Relaxed structures from a DFT study of In(EtCp) adsorbed on α-cristobalite SiO2(101) with 4.9 single silanols per nm²

They can include metastable forms and reference structures, such as a clean host or a free molecule. Learned potentials proposed many of the starting structures, and made any amorphous part.

A slab (C7H25InO64Si32), relaxed in r2SCAN+rVV10 with the first 40 atoms held:
129
Lattice="12.8567 0 0 -2.0524 12.6918 0 0 0 29" pbc="T T F"
H 7.08 2.814 5
H 3.353 5.987 5
H -0.375 9.16 5
H 8.755 12.333 5
H 1.73 0.184 5.474
H 10.859 3.357 5.474
H 7.132 6.53 5.474
H 3.405 9.703 5.474
O 5.86 1.102 6.332
O 2.133 4.275 6.332
O 11.262 7.448 6.332
O 7.535 10.621 6.332
Si 6.589 2.542 6.355
Si 2.862 5.715 6.355
Si -0.866 8.888 6.355
Si 8.264 12.061 6.355
Si 2.254 0.294 6.843
O 9.267 0.518 6.773
Si 11.383 3.467 6.843
O 5.539 3.691 6.773
Si 7.656 6.64 6.843
O 1.812 6.864 6.773
Si 3.929 9.813 6.843
O 10.941 10.037 6.773
O 0 2.816 6.898
O 9.129 5.989 6.898
O 5.402 9.162 6.898
O 1.675 12.335 6.898
Si 5.232 0.017 7.345
O 2.383 1.84 7.29
Si 1.505 3.19 7.345
O 11.512 5.013 7.29
Si 10.634 6.363 7.345
O 7.785 8.186 7.29
Si 6.907 9.536 7.345
O 4.058 11.358 7.29
O 7.806 2.577 7.414
O 4.078 5.75 7.414
O 0.351 8.923 7.414
O 9.48 12.096 7.414
Si 9.107 1.72 7.852
O 10.408 2.677 7.862
Si 5.377 4.89 7.852
O 6.679 5.847 7.864
Si 1.651 8.066 7.854
O 2.953 9.02 7.864
Si 10.776 11.238 7.851
O -0.774 12.188 7.866
O 5.272 0.65 8.825
O 1.532 3.83 8.825
O 10.676 7.008 8.821
O 6.897 10.168 8.832
O 5.182 4.297 9.342
O 10.539 10.668 9.344
O 8.936 1.159 9.357
O 1.461 7.504 9.359
O 0.107 2.139 10.238
O 9.187 5.346 10.201
Si 9.986 6.754 10.249
O 1.744 11.686 10.227
Si 4.602 0.402 10.267
Si 0.872 3.567 10.268
O 5.456 8.54 10.307
Si 6.252 9.953 10.295
O 3.581 1.617 10.579
O -0.16 4.763 10.608
O 8.971 7.963 10.573
O 5.259 11.171 10.655
Si 9.409 1.386 10.89
Si 5.657 4.517 10.875
Si 1.921 7.708 10.9
Si 11.045 10.847 10.87
O -0.339 10.211 11.032
O 7.134 3.917 11.119
O 10.877 0.771 11.15
O 5.765 6.086 11.223
O 3.386 7.092 11.16
O 9.534 2.956 11.259
O 2.02 9.27 11.304
Si 1.186 10.652 11.341
O -1.678 12.404 11.278
O 5.743 0.418 11.408
Si 12.431 1.111 11.382
O 2.03 3.593 11.398
Si 8.675 4.317 11.351
O 11.134 6.749 11.391
Si 4.937 7.461 11.405
O 7.444 9.955 11.389
Si 3.353 2.722 11.74
Si -0.396 5.894 11.744
Si 8.743 9.066 11.74
O 8.348 0.634 11.839
O 4.616 3.729 11.834
O 0.864 6.905 11.832
O 10.027 10.05 11.846
Si 5.045 12.306 11.804
O 1.368 11.456 12.743
O -0.176 1.803 12.84
O 8.884 5.043 12.802
O 5.135 8.045 12.905
O 3.017 1.967 13.145
O 8.416 8.3 13.14
H 3.365 1.07 13.237
H 0.74 1.778 13.152
H 9.779 4.988 13.163
O -0.722 5.176 13.172
H 8.627 7.359 13.18
H 6.041 8.239 13.179
H -0.399 4.275 13.292
O 4.927 11.679 13.286
H -0.631 8.847 13.403
H 4.144 11.161 13.509
H 1.248 10.984 13.586
H 2.251 7.712 14.051
C -0.505 8.687 14.482
H -0.523 7.601 14.613
C 2.1 8.635 14.592
H 10.235 8.896 14.885
C 0.839 9.214 14.897
H 4.184 9.309 14.978
H 11.127 10.4 15.017
C 3.124 9.489 15.075
C 11.179 9.327 15.214
C 1.1 10.431 15.594
C 2.509 10.598 15.7
H 0.354 11.115 15.971
H 3.017 11.432 16.163
H 11.264 9.188 16.295
In 1.94 8.537 17.195

A slab (C7H25InO64Si32), relaxed in r2SCAN+rVV10 with the first 40 atoms held:
129
Lattice="12.8567 0 0 -2.0524 12.6918 0 0 0 29" pbc="T T F"
H 7.08 2.814 5
H 3.353 5.987 5
H -0.375 9.16 5
H 8.755 12.333 5
H 1.73 0.184 5.474
H 10.859 3.357 5.474
H 7.132 6.53 5.474
H 3.405 9.703 5.474
O 5.86 1.102 6.332
O 2.133 4.275 6.332
O 11.262 7.448 6.332
O 7.535 10.621 6.332
Si 6.589 2.542 6.355
Si 2.862 5.715 6.355
Si -0.866 8.888 6.355
Si 8.264 12.061 6.355
Si 2.254 0.294 6.843
O 9.267 0.518 6.773
Si 11.383 3.467 6.843
O 5.539 3.691 6.773
Si 7.656 6.64 6.843
O 1.812 6.864 6.773
Si 3.929 9.813 6.843
O 10.941 10.037 6.773
O 0 2.816 6.898
O 9.129 5.989 6.898
O 5.402 9.162 6.898
O 1.675 12.335 6.898
Si 5.232 0.017 7.345
O 2.383 1.84 7.29
Si 1.505 3.19 7.345
O 11.512 5.013 7.29
Si 10.634 6.363 7.345
O 7.785 8.186 7.29
Si 6.907 9.536 7.345
O 4.058 11.358 7.29
O 7.806 2.577 7.414
O 4.078 5.75 7.414
O 0.351 8.923 7.414
O 9.48 12.096 7.414
Si 9.102 1.719 7.848
O 10.409 2.669 7.867
Si 5.38 4.894 7.851
O 6.681 5.85 7.862
Si 1.65 8.064 7.854
O 2.953 9.02 7.864
Si 10.778 11.239 7.854
O -0.773 12.19 7.865
O 5.235 0.639 8.837
O 1.539 3.802 8.836
O 10.668 7.005 8.823
O 6.945 10.182 8.82
O 8.861 1.15 9.339
O 5.211 4.331 9.354
O 1.46 7.486 9.352
O 10.565 10.679 9.355
O 9.279 5.272 10.217
O 5.476 8.498 10.192
Si 6.266 9.909 10.249
Si 4.592 0.407 10.299
O 0.132 2.119 10.29
Si 0.901 3.544 10.292
Si 10.017 6.712 10.263
O 1.746 11.686 10.299
O -0.132 4.747 10.612
O 8.955 7.878 10.615
O 5.246 11.106 10.598
O 3.599 1.628 10.657
Si 9.386 1.314 10.858
Si 5.704 4.548 10.882
Si 1.94 7.687 10.887
Si 11.046 10.841 10.893
O 10.858 0.672 10.988
O 7.176 3.932 11.122
O 3.419 7.084 11.117
O -0.338 10.22 11.088
O 9.527 2.864 11.292
O 5.821 6.115 11.263
Si 4.962 7.477 11.349
O 2.045 9.25 11.274
O -1.71 12.388 11.349
O 5.772 0.399 11.406
Si 12.371 1.085 11.376
O 2.056 3.581 11.42
Si 8.729 4.264 11.37
O 11.177 6.747 11.39
O 7.424 9.898 11.381
Si 1.193 10.619 11.394
Si -0.361 5.877 11.749
Si 8.736 9.02 11.741
O 8.361 0.524 11.83
Si 3.408 2.768 11.803
O 4.66 3.785 11.838
O 0.905 6.88 11.836
O 10.012 10.005 11.82
Si 5.034 12.221 11.756
O 12.517 1.857 12.802
O 8.964 4.97 12.824
O 5.175 8.206 12.797
O 1.293 11.248 12.887
H 9.877 4.945 13.146
O -0.71 5.149 13.167
H 6.072 8.156 13.154
O 8.389 8.322 13.174
H 4.925 10.534 13.215
H 2.167 11.482 13.22
O 4.771 11.486 13.183
H 7.976 11.637 13.196
O 3.313 2.139 13.286
H -0.346 4.263 13.288
H 8.708 7.422 13.307
H 2.585 1.543 13.484
H 12.067 1.464 13.568
C 8.503 12.121 14.003
H 10.252 10.782 14.35
H 9.31 1.24 14.372
C 10.18 0.648 14.619
C 9.7 11.671 14.618
H -0.185 12.619 14.702
H 1.501 1.532 15.377
C 1.709 0.488 15.627
C 11.152 0.948 15.613
C 10.076 12.607 15.615
H 2.636 0.461 16.201
H 11.157 1.817 16.256
In 7.804 11.481 16.403
C -1.513 12.577 16.411
H -1.269 11.546 16.682
H 0.405 0.435 17.347

A slab (C7H25InO64Si32), relaxed in r2SCAN+rVV10 with the first 40 atoms held:
129
Lattice="12.8567 0 0 -2.0524 12.6918 0 0 0 29" pbc="T T F"
H 7.08 2.814 5
H 3.353 5.987 5
H -0.375 9.16 5
H 8.755 12.333 5
H 1.73 0.184 5.474
H 10.859 3.357 5.474
H 7.132 6.53 5.474
H 3.405 9.703 5.474
O 5.86 1.102 6.332
O 2.133 4.275 6.332
O 11.262 7.448 6.332
O 7.535 10.621 6.332
Si 6.589 2.542 6.355
Si 2.862 5.715 6.355
Si -0.866 8.888 6.355
Si 8.264 12.061 6.355
Si 2.254 0.294 6.843
O 9.267 0.518 6.773
Si 11.383 3.467 6.843
O 5.539 3.691 6.773
Si 7.656 6.64 6.843
O 1.812 6.864 6.773
Si 3.929 9.813 6.843
O 10.941 10.037 6.773
O 0 2.816 6.898
O 9.129 5.989 6.898
O 5.402 9.162 6.898
O 1.675 12.335 6.898
Si 5.232 0.017 7.345
O 2.383 1.84 7.29
Si 1.505 3.19 7.345
O 11.512 5.013 7.29
Si 10.634 6.363 7.345
O 7.785 8.186 7.29
Si 6.907 9.536 7.345
O 4.058 11.358 7.29
O 7.806 2.577 7.414
O 4.078 5.75 7.414
O 0.351 8.923 7.414
O 9.48 12.096 7.414
Si 1.649 8.067 7.842
Si 9.104 1.718 7.855
O 10.407 2.673 7.865
Si 5.377 4.893 7.853
O 6.68 5.847 7.864
O 2.955 9.018 7.865
Si 10.78 11.237 7.855
O -0.775 12.194 7.863
O 5.266 0.664 8.821
O 1.504 3.825 8.831
O 10.665 6.988 8.83
O 6.944 10.171 8.827
O 1.431 7.487 9.329
O 8.902 1.145 9.352
O 5.175 4.334 9.357
O 10.607 10.654 9.353
O 1.772 11.681 10.226
Si 4.602 0.408 10.263
O 0.085 2.172 10.292
Si 0.861 3.592 10.292
O 9.191 5.358 10.279
Si 10.01 6.758 10.282
O 5.542 8.494 10.274
Si 6.299 9.924 10.278
O 3.579 1.607 10.609
O 9.009 7.984 10.602
O 5.263 11.118 10.604
O -0.149 4.798 10.655
Si 1.958 7.697 10.839
Si 9.392 1.339 10.886
Si 5.669 4.516 10.888
Si 11.098 10.866 10.885
O 3.425 7.048 11.01
O 10.862 0.714 11.094
O 7.14 3.894 11.092
O -0.283 10.258 11.125
O 2.108 9.258 11.223
O 9.507 2.901 11.277
O 5.784 6.075 11.312
O -1.656 12.432 11.251
O 5.761 0.418 11.391
Si 12.398 1.105 11.392
O 2.05 3.614 11.391
Si 8.682 4.281 11.385
O 11.166 6.759 11.409
Si 4.946 7.457 11.363
O 7.459 9.955 11.405
Si 1.265 10.631 11.358
Si 5.027 12.243 11.748
O 8.348 0.548 11.84
Si 3.354 2.733 11.752
O 4.63 3.724 11.844
Si -0.344 5.943 11.791
O 0.921 6.947 11.82
Si 8.786 9.094 11.763
O 10.064 10.076 11.847
O 5.121 8.206 12.805
O 1.502 11.292 12.831
O 12.524 1.728 12.882
O 8.975 4.858 12.876
H 8.756 5.774 13.078
H 2.417 11.281 13.145
H 0.553 1.914 13.215
O 3.023 2.025 13.18
O 8.549 8.33 13.182
O 4.673 11.507 13.16
H 3.327 1.121 13.312
O -0.449 5.327 13.285
H 2.854 5.701 13.349
H 5.027 10.618 13.285
H 11.628 4.796 13.478
H 4.54 7.87 13.512
H 7.643 8.359 13.509
H 6.188 5.389 13.788
H 1.829 8.133 13.921
C 3.074 6.294 14.226
C 2.539 7.583 14.521
H 4.363 3.91 14.716
H 6.839 4.082 14.779
C 6.229 4.986 14.802
C 4.817 4.7 15.319
C 3.952 5.921 15.28
H 6.733 5.723 15.432
C 3.086 8.001 15.759
In 1.452 5.943 16.19
C 3.947 6.979 16.224
H 4.879 4.319 16.343
H 2.874 8.934 16.261
H 4.523 7.003 17.139

A slab (C7H25InO64Si32), relaxed in r2SCAN+rVV10 with the first 40 atoms held:
129
Lattice="12.8567 0 0 -2.0524 12.6918 0 0 0 29" pbc="T T F"
H 7.08 2.814 5
H 3.353 5.987 5
H -0.375 9.16 5
H 8.755 12.333 5
H 1.73 0.184 5.474
H 10.859 3.357 5.474
H 7.132 6.53 5.474
H 3.405 9.703 5.474
O 5.86 1.102 6.332
O 2.133 4.275 6.332
O 11.262 7.448 6.332
O 7.535 10.621 6.332
Si 6.589 2.542 6.355
Si 2.862 5.715 6.355
Si -0.866 8.888 6.355
Si 8.264 12.061 6.355
Si 2.254 0.294 6.843
O 9.267 0.518 6.773
Si 11.383 3.467 6.843
O 5.539 3.691 6.773
Si 7.656 6.64 6.843
O 1.812 6.864 6.773
Si 3.929 9.813 6.843
O 10.941 10.037 6.773
O 0 2.816 6.898
O 9.129 5.989 6.898
O 5.402 9.162 6.898
O 1.675 12.335 6.898
Si 5.232 0.017 7.345
O 2.383 1.84 7.29
Si 1.505 3.19 7.345
O 11.512 5.013 7.29
Si 10.634 6.363 7.345
O 7.785 8.186 7.29
Si 6.907 9.536 7.345
O 4.058 11.358 7.29
O 7.806 2.577 7.414
O 4.078 5.75 7.414
O 0.351 8.923 7.414
O 9.48 12.096 7.414
Si 1.649 8.067 7.842
Si 9.104 1.718 7.854
O 10.407 2.673 7.865
Si 5.377 4.892 7.853
O 6.68 5.847 7.864
O 2.955 9.018 7.865
Si 10.78 11.237 7.855
O -0.775 12.194 7.863
O 5.267 0.664 8.821
O 1.504 3.824 8.831
O 10.664 6.989 8.83
O 6.944 10.17 8.827
O 1.432 7.489 9.33
O 8.9 1.145 9.351
O 5.175 4.333 9.356
O 10.607 10.654 9.353
O 1.779 11.672 10.222
Si 4.604 0.403 10.261
O 0.09 2.166 10.291
Si 0.863 3.587 10.293
O 9.2 5.351 10.279
Si 10.014 6.754 10.283
O 5.551 8.486 10.276
Si 6.302 9.919 10.28
O 3.578 1.597 10.607
O 9.009 7.975 10.609
O 5.263 11.11 10.609
O -0.148 4.79 10.659
Si 1.961 7.693 10.841
Si 9.394 1.334 10.884
Si 5.671 4.51 10.888
Si -1.757 10.863 10.885
O 3.429 7.046 11.007
O 10.864 0.708 11.086
O 7.144 3.891 11.087
O -0.28 10.256 11.12
O 2.109 9.254 11.231
O 9.509 2.896 11.28
O 5.784 6.068 11.318
O -1.654 12.428 11.256
O 5.764 0.415 11.389
Si 12.398 1.1 11.391
O 2.054 3.608 11.39
Si 8.686 4.276 11.384
O 11.174 6.759 11.406
Si 4.95 7.451 11.365
O 7.465 9.954 11.404
Si 1.268 10.628 11.357
Si 5.029 12.238 11.749
O 8.352 0.541 11.839
Si 3.356 2.724 11.751
O 4.634 3.712 11.842
Si -0.34 5.939 11.793
O 0.93 6.937 11.822
Si 8.789 9.09 11.765
O 10.069 10.07 11.847
O 5.123 8.2 12.807
O 1.501 11.298 12.826
O 12.517 1.726 12.881
O 8.977 4.855 12.874
H 8.748 5.768 13.079
H 2.416 11.286 13.144
H 0.544 1.91 13.219
O 3.028 2.014 13.178
O 8.549 8.332 13.187
O 4.673 11.507 13.163
H 3.318 1.103 13.299
O -0.451 5.325 13.288
H 2.886 5.66 13.334
H 5.027 10.619 13.291
H 11.62 4.803 13.48
H 4.543 7.861 13.513
H 7.643 8.362 13.511
H 6.191 5.297 13.788
H 1.884 8.095 13.932
C 3.105 6.238 14.222
C 2.583 7.529 14.53
H 4.347 3.826 14.7
H 6.822 3.959 14.751
C 6.228 4.873 14.794
C 4.813 4.604 15.309
C 3.967 5.838 15.279
H 6.748 5.588 15.437
C 3.123 7.922 15.78
In 1.46 5.878 16.166
C 3.966 6.882 16.238
H 4.869 4.215 16.33
H 2.917 8.849 16.294
H 4.532 6.884 17.159
